Relaxed surfaces of Sb2AsSe (Cm)

Miller indices refer to the conventional cell with roughly a = 12.1 Å, b = 3.9 Å, c = 4.6 Å, beta = 94.4°. A slab's termination, or an adsorbate's site, needn't be the most stable one. Unless it was free, the lattice is the bulk crystal's, which may come from another functional.

A (201) slab with C added as an adsorbate (6 As, 1 C, 12 Sb and 6 Se atoms), relaxed in RPBE with the first 16 atoms held:
25
Lattice="7.7874 0 0 1.9469 7.7752 0 0 0 22.9266" pbc="T T F"
Se 1.947 5.855 4.978
Se 5.841 5.855 4.978
As 3.894 2.548 5.577
As 7.787 2.548 5.577
Sb 3.894 5.044 6.575
Sb 7.787 5.044 6.575
Sb 1.947 1.401 7.065
Sb 5.841 1.401 7.065
Se 1.947 2.829 9.332
Se 5.841 2.829 9.332
As 1.947 7.11 9.411
As 5.841 7.11 9.411
Sb 3.894 5.749 10.723
Sb 7.787 5.749 10.723
Sb 3.894 1.474 11.094
Sb 7.787 1.474 11.094
Se 3.892 7.703 12.568
Se 7.789 7.706 12.566
Sb 5.395 4.974 16.392
Sb 1.655 4.109 16.634
C 3.663 4.416 17.352
As 6.288 2.735 17.553
As 1.964 1.713 17.91
Sb 4.038 3.137 19.011
Sb 8.265 3.534 19.189

A (201) slab with C added as an adsorbate (6 As, 1 C, 12 Sb and 6 Se atoms), relaxed in RPBE with the first 16 atoms held:
25
Lattice="7.7874 0 0 1.9469 7.7752 0 0 0 22.9266" pbc="T T F"
Sb 3.894 4.036 4.16
Sb 7.787 4.036 4.16
As 1.947 2.656 5.522
As 5.841 2.656 5.522
Sb 1.947 5.27 6.21
Sb 5.841 5.27 6.21
Se 3.894 7.69 7.837
Se 7.787 7.69 7.837
Sb 3.894 1.474 9.332
Sb 7.787 1.474 9.332
Sb 3.894 5.749 9.704
Sb 7.787 5.749 9.704
As 1.947 7.11 11.016
As 5.841 7.11 11.016
Se 1.947 2.829 11.094
Se 5.841 2.829 11.094
Sb 1.907 1.222 13.226
Sb 5.964 1.274 13.299
Sb 7.827 4.895 13.813
Sb 2.906 5.447 13.957
As 3.872 1.96 14.947
As 7.846 2.416 14.851
C 3.986 3.875 15.058
Se 8.969 6.319 15.721
Se 5.331 4.58 16.061

A (310) slab (6 As, 12 Sb and 6 Se atoms), relaxed in r2SCAN+rVV10 with the first 10 atoms held:
24
Lattice="4.4931 0 0 -0.5041 8.3424 0 0 0 30.0643" pbc="T T F"
As 1.358 1.391 11.803
Sb 0.949 5.087 12.701
Sb 4.02 0.187 13.349
Se 3.17 3.803 14.168
As 0.854 7.007 14.584
Sb 0.949 2.361 15.481
Sb 3.516 5.803 16.13
Se 3.17 1.077 16.948
As 0.854 4.281 17.364
Sb 0.445 7.977 18.261
Sb 1.882 3.309 6.872
Sb 4.137 5.209 6.967
Se 3.624 0.959 8.618
As 1.056 4.449 9.102
Sb 1.121 7.922 9.839
Sb 3.955 2.811 10.479
Se 3.051 6.592 11.426
Sb 3.444 2.869 19.045
Se 2.681 6.687 19.608
As 0.925 1.459 20.155
Sb 0.74 4.921 21.285
Sb 3.022 8.139 21.81
Se 2.849 3.686 22.264
As 0.647 6.874 22.987

A (201) slab (5 As, 10 Sb and 5 Se atoms), relaxed in r2SCAN+rVV10 with the first 8 atoms held:
20
Lattice="3.8937 0 0 1.9469 7.7752 0 0 0 29.821" pbc="T T F"
As 1.947 7.118 12.238
Se 1.947 2.807 12.354
Sb 3.894 4.353 14.024
Sb 1.947 0.883 14.42
As 3.894 2.231 15.68
Se 1.947 5.695 15.797
Sb 3.894 7.241 17.467
Sb 1.947 3.771 17.862
Sb 2.522 5.413 6.859
Sb 4.458 3.358 6.977
Se 1.972 0.035 9.02
As 1.864 4.271 9.151
Sb 3.888 1.368 10.503
Sb 4.002 5.784 10.805
Se 3.891 0.687 19.096
As 3.894 5.091 19.117
Sb 1.952 6.879 21.285
Sb 1.958 2.679 21.369
As 1.952 0.335 22.633
Se 3.905 3.659 22.832

A (40-3) slab (18 As, 36 Sb and 18 Se atoms), relaxed in r2SCAN+rVV10 with the first 32 atoms held:
72
Lattice="7.7874 0 0 1.9469 19.3702 0 0 0 28.2348" pbc="T T F"
Sb 1.947 14.238 11.423
Sb 5.841 14.238 11.423
As 3.894 4.759 11.679
As 7.787 4.759 11.679
Se 3.894 0.944 12.047
Se 7.787 0.944 12.047
Sb 3.894 10.561 12.667
Sb 7.787 10.561 12.667
Sb 3.894 7.203 12.805
Sb 7.787 7.203 12.805
As 3.894 17.094 13.06
As 7.787 17.094 13.06
Se 3.894 13.279 13.428
Se 7.787 13.279 13.428
Sb 1.947 3.526 14.049
Sb 5.841 3.526 14.049
Sb 1.947 0.169 14.186
Sb 5.841 0.169 14.186
As 1.947 10.06 14.442
As 5.841 10.06 14.442
Se 1.947 6.245 14.81
Se 5.841 6.245 14.81
Sb 1.947 15.862 15.43
Sb 5.841 15.862 15.43
Sb 1.947 12.504 15.568
Sb 5.841 12.504 15.568
As 3.894 3.025 15.824
As 7.787 3.025 15.824
Se 1.947 18.58 16.192
Se 5.841 18.58 16.192
Sb 3.894 8.827 16.812
Sb 7.787 8.827 16.812
Sb 3.891 0.101 7.324
Sb 7.781 0.11 7.319
Se 3.895 2.625 8.198
Se 7.784 2.633 8.204
Sb 3.891 12.336 8.657
Sb 7.785 12.331 8.661
As 3.886 18.794 8.991
As 7.786 18.786 8.988
Se 3.892 14.882 9.522
Se 7.788 14.876 9.516
Sb 1.943 5.386 9.978
Sb 5.84 5.39 9.989
Sb 1.944 1.988 10.091
Sb 5.837 1.982 10.099
As 1.949 11.643 10.314
As 5.834 11.647 10.318
Se 1.915 7.946 10.949
Se 5.835 7.96 10.917
Sb 1.947 17.515 11.325
Sb 5.842 17.543 11.316
Sb 4.072 5.393 17.003
Sb 7.771 5.358 17.059
Se 7.793 11.568 17.245
As 3.84 15.253 17.172
As 7.826 15.319 17.186
Se 3.888 11.521 17.27
As 1.894 8.241 18.54
Sb 1.936 0.222 18.588
Sb 5.913 0.561 18.627
Se 2.016 3.849 18.617
Se 5.88 4.395 18.635
As 5.897 8.292 18.551
Sb 8.219 17.049 19.189
Sb 3.351 16.834 19.279
As 3.884 0.497 20.409
Sb 1.359 9.983 20.443
Sb 6.473 10.042 20.431
As 0.093 0.718 20.454
Sb 3.536 3.071 20.763
Sb 0.639 3.265 20.81

A (110) slab (8 As, 16 Sb and 8 Se atoms), relaxed in r2SCAN+rVV10 with the first 14 atoms held:
32
Lattice="7.4287 0 0 2.6034 7.5807 0 0 0 29.0842" pbc="T T F"
Sb 7.243 3.485 11.787
Sb 4.83 7.275 11.787
As 4.332 1.148 12.622
As 1.919 4.938 12.622
Se 0.585 1.343 13.672
Se 5.601 5.134 13.672
Sb 3.017 2.481 14.542
Sb 8.033 6.272 14.542
Sb 6.222 2.835 15.488
Sb 3.81 6.625 15.488
As 3.312 0.498 16.323
As 8.328 4.288 16.323
Se 6.993 0.694 17.373
Se 4.58 4.484 17.373
Sb 8.782 6.672 6.558
Sb 3.896 0.182 7.929
Sb 8.25 4.292 8.019
As 2.877 5.866 8.607
As 5.59 1.697 9.072
Se 6.66 5.661 9.81
Se 1.65 1.886 10.128
Sb 3.997 3.027 10.74
Sb 9.122 7.028 10.738
Sb 1.899 1.842 18.132
Sb 6.893 5.453 18.277
Sb 2.397 6.458 19.601
Sb 4.947 2.21 19.728
As 2.119 0.078 20.136
As 6.883 3.863 20.469
Se 5.772 0.193 21.287
Se 3.366 3.452 21.415
Sb 1.135 2.055 21.636

A (112) slab (7 As, 14 Sb and 7 Se atoms), relaxed in r2SCAN+rVV10 with the first 10 atoms held:
28
Lattice="6.2871 0 0 -2.0512 8.7535 0 0 0 27.1238" pbc="T T F"
Sb 0.026 3.882 11.871
Sb 2.337 7.144 11.864
As 2.582 4.53 12.409
Se 0.556 1.134 12.821
Sb 3.183 1.572 13.758
Sb -1.18 7.063 13.764
As 1.376 7.711 14.303
Se -0.65 4.316 14.714
Sb -0.334 1.491 15.658
Sb 1.977 4.754 15.651
Se 2.195 0.192 7.429
Sb 0.566 6.254 8.167
Sb 4.759 0.569 8.308
As 3.085 6.748 8.549
Se 0.966 3.493 9.157
Sb 1.288 0.672 9.905
Sb 3.493 3.921 10
As 3.794 1.31 10.734
Se -0.255 6.796 10.707
As 2.231 2.152 16.269
Se -1.721 7.576 16.303
Sb 4.739 5.211 17.643
As 1.076 5.297 18.13
Sb 1.648 7.873 18.059
Se 5.316 2.15 18.304
Sb 1.52 2.09 19.007
Sb 3.859 6.895 19.83
As -0.231 8.419 19.957

A (100) slab (3 As, 6 Sb and 3 Se atoms), relaxed in r2SCAN+rVV10 with the first 4 atoms held:
12
Lattice="3.8937 0 0 0 4.4931 0 0 0 29.1059" pbc="T T F"
Sb 1.947 0.949 13.097
Se 0 3.17 13.207
As 1.947 0.854 15.786
Sb 0 3.516 16.009
Sb 0 1.482 7.204
Se 1.947 3.645 7.325
As 0 1.411 9.84
Sb 1.947 4.054 10.125
Sb 0 0.442 19.018
Se 1.947 2.679 19.128
As 0 0.293 21.736
Sb 1.947 2.963 21.834

A (11-2) slab (7 As, 14 Sb and 7 Se atoms), relaxed in r2SCAN+rVV10 with the first 10 atoms held:
28
Lattice="6.2871 0 0 2.7717 8.5527 0 0 0 26.9098" pbc="T T F"
Se 6.099 7.317 11.016
As 1.478 3.861 11.694
Sb 5.209 4.639 12.018
Sb 0.873 0.886 13.002
Se 4.533 1.919 12.954
As 2.684 7.015 13.632
Sb 6.415 7.793 13.956
Sb 2.079 4.04 14.94
Se 5.739 5.073 14.892
As 1.118 1.617 15.57
Se 3.76 0.714 7.426
Sb 2.809 8.236 7.442
As 8.146 5.845 7.915
Sb 5.752 6.801 8.224
Sb 1.201 2.981 9.218
Se 4.867 3.999 9.26
As 0.311 0.564 9.974
Sb 3.998 1.486 10.058
Sb 2.403 6.28 10.985
Sb 4.882 2.435 16.079
Se 6.929 8.487 16.762
Sb 4.157 6.637 17.146
As 2.383 4.678 17.548
Sb 1.644 1.614 18.388
Se 5.539 2.718 18.651
Sb 6.472 5.631 18.771
Sb 7.382 8.33 19.397
As 3.652 7.843 19.472

A (11-3) slab (8 As, 16 Sb and 8 Se atoms), relaxed in r2SCAN+rVV10 with the first 12 atoms held:
32
Lattice="6.2871 0 0 -2.3097 11.8666 0 0 0 25.4833" pbc="T T F"
As 1.478 4.549 11.167
Se 1.018 11.277 11.33
Sb 5.209 5.369 11.359
Sb 3.645 10.265 11.546
As 2.684 7.978 12.564
Se 4.533 2.839 12.727
Sb 0.128 8.798 12.756
Sb 0.873 1.827 12.943
As 3.89 11.406 13.961
Se -0.548 6.268 14.124
Sb 3.643 0.36 14.153
Sb 2.079 5.256 14.34
Se 3.593 0.764 7.44
Sb 3.829 11.786 7.521
As 3.134 9.525 8.715
Sb 0.634 10.389 8.713
Sb 1.095 3.463 8.773
Se 4.811 4.345 8.76
As 0.315 1.158 9.81
Sb 3.994 2.065 10.054
Sb 2.391 6.836 10.206
Se -0.236 7.799 10.201
As 1.179 2.983 15.343
Se 0.592 9.983 15.401
Sb 5.06 3.871 16.003
Sb 4.102 8.086 16.124
Sb 0.304 0.068 16.723
Se 4.26 1.409 16.689
As 2.398 6.149 16.87
Sb 0.119 7.189 17.862
Sb 0.963 9.951 18.008
As 3.572 9.776 18.14

A (710) slab (16 As, 32 Sb and 16 Se atoms), relaxed in r2SCAN+rVV10 with the first 24 atoms held:
64
Lattice="8.9861 0 0 -0.5041 14.873 0 0 0 26.7796" pbc="T T F"
Sb 3.516 1.216 11.267
Sb 8.009 1.216 11.267
Se 2.666 7.832 11.818
Se 7.159 7.832 11.818
As 0.35 14.216 11.842
As 4.843 14.216 11.842
Sb 0.445 6.003 12.497
Sb 4.938 6.003 12.497
Sb 3.012 12.522 12.826
Sb 7.505 12.522 12.826
Se 2.666 4.264 13.378
Se 7.159 4.264 13.378
As 0.35 10.648 13.402
As 4.843 10.648 13.402
Sb 0.445 2.436 14.056
Sb 4.938 2.436 14.056
Sb 3.012 8.954 14.386
Sb 7.505 8.954 14.386
Se 2.666 0.696 14.937
Se 7.159 0.696 14.937
As 0.35 7.081 14.961
As 4.843 7.081 14.961
Sb -0.059 13.741 15.616
Sb 4.434 13.741 15.616
Sb 0.16 9.089 6.448
Sb 3.559 7.564 6.895
Se 2.993 3.972 7.145
As 1.056 6.758 7.468
Sb 0.883 2.485 7.619
As 2.427 9.925 7.6
Sb 5.83 2.26 7.964
Sb 7.861 4.399 8.368
Se 3.073 0.207 8.832
Se 7.357 0.233 8.847
As 5.132 6.803 8.854
Sb 0.617 8.776 9.199
Sb 4.876 13.111 9.427
Sb 0.821 13.202 9.441
Sb 3.433 4.923 9.572
As 0.497 3.208 10.14
Se 6.843 11.471 10.343
As 5.255 3.068 10.395
Se 2.592 11.478 10.407
Sb 5.035 9.357 10.945
Sb 7.608 5.376 16.154
Se 6.384 11.955 16.177
Sb 3.387 5.418 16.409
As 4.994 3.309 16.527
As 0.415 3.449 16.481
Se 1.539 11.617 16.545
Sb 2.808 1.436 17.504
Sb 8.528 9.773 17.533
Sb 7.633 1.848 17.679
Sb 3.577 9.063 17.791
As 4.165 14.454 18.131
As 0.033 14.727 18.068
Sb 6.815 11.941 18.723
Sb 8.75 5.772 18.837
Sb 4.503 6.595 18.924
Sb 2.506 12.515 18.91
Se 6.912 7.68 19.155
Se 1.375 8.968 19.209
As 4.531 10.79 19.556
Se 7.618 3.646 19.737

A (710) slab (24 As, 48 Sb and 24 Se atoms), relaxed in r2SCAN+rVV10 with the first 24 atoms held:
96
Lattice="8.9861 0 0 -0.5041 14.873 0 0 0 33.0174" pbc="T T F"
Sb 3.012 8.954 14.386
Sb 7.505 8.954 14.386
Se 2.666 0.696 14.937
Se 7.159 0.696 14.937
As 0.35 7.081 14.961
As 4.843 7.081 14.961
Sb -0.059 13.741 15.616
Sb 4.434 13.741 15.616
Sb 3.012 5.386 15.945
Sb 7.505 5.386 15.945
As 0.35 3.513 16.521
As 4.843 3.513 16.521
Se 2.162 12.001 16.497
Se 6.655 12.001 16.497
Sb -0.059 10.173 17.175
Sb 4.434 10.173 17.175
Sb 3.012 1.818 17.504
Sb 7.505 1.818 17.504
Se 2.162 8.434 18.056
Se 6.655 8.434 18.056
As -0.154 14.818 18.08
As 4.339 14.818 18.08
Sb -0.059 6.605 18.735
Sb 4.434 6.605 18.735
Sb 0.188 9.173 6.339
Sb 3.59 7.62 6.755
Se 2.921 3.997 7.115
As 1.077 6.774 7.205
Sb 0.81 2.521 7.573
As 2.428 9.923 7.597
Sb 5.769 2.347 7.911
Sb 7.807 4.466 8.308
As 5.116 6.815 8.738
Se 2.988 0.248 8.752
Se 7.248 0.283 8.786
Sb 0.579 8.673 9.059
Sb 0.756 13.243 9.383
Sb 4.685 13.197 9.409
Sb 3.393 5.007 9.52
As 0.43 3.256 10.093
Se 6.714 11.485 10.233
As 5.167 3.12 10.36
Se 2.498 11.542 10.406
Sb 4.978 9.52 10.833
Sb 3.356 1.331 11.2
Sb 7.9 1.302 11.167
As 0.237 14.26 11.792
Se 2.568 7.839 11.93
Se 6.839 7.842 11.858
As 4.672 14.326 11.851
Sb 0.688 6.044 12.511
Sb 4.937 6.042 12.493
Sb 7.5 12.437 12.794
Sb 2.924 12.575 12.913
As 0.229 10.536 13.188
As 4.758 10.654 13.323
Se 2.489 4.246 13.409
Se 6.998 4.303 13.442
Sb 0.43 2.326 14.132
Sb 5.001 2.381 14.109
Sb 7.002 13.071 18.973
Sb 2.528 13.095 19.07
Se 6.867 4.839 19.315
Se 2.154 4.884 19.521
As -0.112 11.244 19.618
As 4.354 11.222 19.63
Sb -0.032 3.146 20.157
Sb 4.311 3.345 20.324
Sb 2.531 9.496 20.627
Sb 7.073 9.507 20.622
Se 6.593 1.25 21.024
Se 2.2 1.441 21.139
As -0.057 7.671 21.198
As 4.472 7.724 21.167
Sb 4.138 14.412 21.765
Sb 8.339 14.637 21.909
Sb 7.121 5.973 22.272
Se 5.842 12.471 22.385
As -0.066 4.078 22.614
As 4.513 4.064 22.844
Sb 2.976 6.206 22.781
Se 1.173 12.402 22.86
Sb 2.396 2.159 23.712
Sb 8.246 10.647 23.691
Sb 7.138 2.554 23.886
Sb 3.179 9.799 24.06
As 4.288 0.32 24.299
As 0.015 0.619 24.353
Sb 8.196 6.419 24.935
Sb 6.374 12.692 24.907
Sb 2.183 13.262 25.191
Sb 3.997 7.334 25.289
Se 6.413 8.327 25.32
Se 0.94 9.643 25.404
As 4.146 11.511 25.85
Se 7.177 4.274 25.948

A (31-1) slab (14 As, 28 Sb and 14 Se atoms), relaxed in r2SCAN+rVV10 with the first 28 atoms held:
56
Lattice="5.9455 0 0 -2.4664 14.4443 0 0 0 31.2688" pbc="T T F"
Se -1.049 6.485 11.917
Se 0.691 13.707 11.917
Sb 1.944 6.403 11.994
Sb -2.262 13.625 11.994
As 3.528 3.028 12.848
As -0.678 10.25 12.848
Sb 0.869 3.365 12.947
Sb 2.608 10.587 12.947
Se 0.607 0.926 14.344
Se 2.347 8.148 14.344
Sb 3.6 0.845 14.421
Sb -0.606 8.067 14.421
As 0.978 4.691 15.275
As 2.717 11.914 15.275
Sb 4.264 5.029 15.374
Sb 0.058 12.251 15.374
Sb 1.05 2.508 16.848
Se 4.003 2.59 16.771
Sb 2.789 9.731 16.848
Se -0.203 9.812 16.771
As 4.373 6.355 17.702
As 0.167 13.577 17.702
Sb 1.714 6.693 17.801
Sb 3.454 13.915 17.801
Se 1.453 4.254 19.198
Se 3.192 11.476 19.198
Sb 4.445 4.172 19.275
Sb 0.239 11.394 19.275
Sb 0.504 2.731 7.189
As 0.512 14.009 7.839
Sb 5.61 0.059 7.993
As -1.055 6.847 8.067
Sb 2.259 7.148 8.189
Sb 5.183 4.45 9.239
Sb 2.371 1.77 9.264
Se 1.831 4.949 9.683
Sb 0.74 12.173 9.744
Se 3.398 11.893 9.893
As -0.036 1.28 10.329
Sb -0.782 8.607 10.306
As 1.921 8.618 10.406
Sb 3.249 1.3 20.233
As 2.133 8.175 20.182
As -0.033 0.858 20.255
Sb -0.444 8.372 20.408
Se 0.353 13.103 21.465
Sb 3.085 5.291 21.654
Sb 3.669 13.207 21.928
Se -0.361 5.885 22.353
Sb 0.405 2.5 22.533
As 3.046 2.682 22.539
Sb 2.516 9.626 22.481
As -0.777 9.732 22.689
Se 0.295 0.355 23.968
Sb -0.446 7.628 24.302
Se 2.14 7.922 24.409

A (113) slab (8 As, 16 Sb and 8 Se atoms), relaxed in r2SCAN+rVV10 with the first 12 atoms held:
32
Lattice="6.2871 0 0 3.0301 12.0843 0 0 0 25.6867" pbc="T T F"
Sb 6.313 5.324 11.258
Se 4.792 11.404 11.255
As 2.582 6.048 11.688
Sb 7.419 11.984 12.112
Se 6.843 2.759 12.627
Sb 5.108 8.763 12.629
As 7.663 9.487 13.06
Sb 3.183 3.338 13.483
Sb 0.872 0.117 14.001
Se 5.637 6.198 13.998
As 3.428 0.842 14.432
Sb 1.977 6.777 14.855
Se 2.04 0.794 7.457
Sb 4.595 1.511 8.124
Se 7.113 4.367 8.714
Sb 5.485 10.564 8.709
As 7.985 11.237 9.273
Sb 3.398 5.069 9.369
Sb 1.105 1.968 9.886
Se 6.111 7.802 9.917
As 3.746 2.645 10.359
Sb 2.262 8.51 10.748
Se 4.72 9.766 15.104
Sb 5.966 3.754 15.776
As 2.262 4.323 15.812
Se 6.531 1.21 16.528
Sb 4.719 7.637 16.784
Sb 7.91 10.138 16.85
Sb 2.827 1.282 17.17
As 7.331 7.581 17.296
As 6.069 11.145 18.567
Sb 3.882 9.574 18.731

A (201) slab with N added as an adsorbate (6 As, 1 N, 12 Sb and 6 Se atoms), relaxed in RPBE with the first 16 atoms held:
25
Lattice="7.7874 0 0 1.9469 7.7752 0 0 0 22.9266" pbc="T T F"
Se 1.947 5.855 4.978
Se 5.841 5.855 4.978
As 3.894 2.548 5.577
As 7.787 2.548 5.577
Sb 3.894 5.044 6.575
Sb 7.787 5.044 6.575
Sb 1.947 1.401 7.065
Sb 5.841 1.401 7.065
Se 1.947 2.829 9.332
Se 5.841 2.829 9.332
As 1.947 7.11 9.411
As 5.841 7.11 9.411
Sb 3.894 5.749 10.723
Sb 7.787 5.749 10.723
Sb 3.894 1.474 11.094
Sb 7.787 1.474 11.094
Se 1.946 0.003 12.55
Se 7.731 7.542 12.777
Sb 2.181 5.677 14.999
Sb 6.5 6.725 15.253
As 5.758 4.103 15.368
As 1.995 3.08 15.797
N 8.281 6.172 16.189
Sb 3.777 4.609 17.15
Sb 7.799 4.343 17.18

A (201) slab (6 As, 12 Sb and 6 Se atoms), relaxed in RPBE with the first 16 atoms held:
24
Lattice="7.7874 0 0 1.9469 7.7752 0 0 0 22.9266" pbc="T T F"
Se 1.947 5.855 4.978
Se 5.841 5.855 4.978
As 3.894 2.548 5.577
As 7.787 2.548 5.577
Sb 3.894 5.044 6.575
Sb 7.787 5.044 6.575
Sb 1.947 1.401 7.065
Sb 5.841 1.401 7.065
Se 1.947 2.829 9.332
Se 5.841 2.829 9.332
As 1.947 7.11 9.411
As 5.841 7.11 9.411
Sb 3.894 5.749 10.723
Sb 7.787 5.749 10.723
Sb 3.894 1.474 11.094
Sb 7.787 1.474 11.094
Se 3.893 7.705 12.567
Se 7.787 7.702 12.57
Sb 1.753 4.203 15.765
As 5.744 3.2 16.781
Sb 7.259 5.405 17.17
As 1.785 2.101 17.482
Sb 3.471 4.147 18.085
Sb 7.44 3.087 18.896

A (201) slab with CO added as an adsorbate (6 As, 1 C, 1 O, 12 Sb and 6 Se atoms), relaxed in RPBE with the first 16 atoms held:
26
Lattice="7.7874 0 0 1.9469 7.7752 0 0 0 22.9266" pbc="T T F"
Se 1.947 5.855 4.978
Se 5.841 5.855 4.978
As 3.894 2.548 5.577
As 7.787 2.548 5.577
Sb 3.894 5.044 6.575
Sb 7.787 5.044 6.575
Sb 1.947 1.401 7.065
Sb 5.841 1.401 7.065
Se 1.947 2.829 9.332
Se 5.841 2.829 9.332
As 1.947 7.11 9.411
As 5.841 7.11 9.411
Sb 3.894 5.749 10.723
Sb 7.787 5.749 10.723
Sb 3.894 1.474 11.094
Sb 7.787 1.474 11.094
Se 3.893 7.7 12.57
Se 7.788 7.706 12.565
Sb 5.394 4.464 15.359
As 1.614 3.476 16.368
Sb 3.12 5.687 16.755
As 5.439 2.365 17.079
Sb 7.124 4.416 17.669
Sb 3.312 3.375 18.486
C 5.704 0.441 20.818
O 8.243 7.243 20.86

A (201) slab with CO2H added as an adsorbate (6 As, 1 C, 1 H, 2 O, 12 Sb and 6 Se atoms), relaxed in RPBE with the first 16 atoms held:
28
Lattice="7.7874 0 0 1.9469 7.7752 0 0 0 22.9266" pbc="T T F"
Se 1.947 5.855 4.978
Se 5.841 5.855 4.978
As 3.894 2.548 5.577
As 7.787 2.548 5.577
Sb 3.894 5.044 6.575
Sb 7.787 5.044 6.575
Sb 1.947 1.401 7.065
Sb 5.841 1.401 7.065
Se 1.947 2.829 9.332
Se 5.841 2.829 9.332
As 1.947 7.11 9.411
As 5.841 7.11 9.411
Sb 3.894 5.749 10.723
Sb 7.787 5.749 10.723
Sb 3.894 1.474 11.094
Sb 7.787 1.474 11.094
Se 3.894 7.713 12.567
Se 7.787 7.707 12.573
H 6.136 0.094 15.239
O 6.21 0.523 16.119
Sb 8.383 5.183 16.336
Sb 3.829 5.339 17.048
C 8.301 7.349 17.096
O 8.373 7.694 18.257
As 8.205 3.91 18.636
As 4.128 3.39 18.865
Sb 5.968 5.357 19.237
Sb 2.503 5.42 19.617
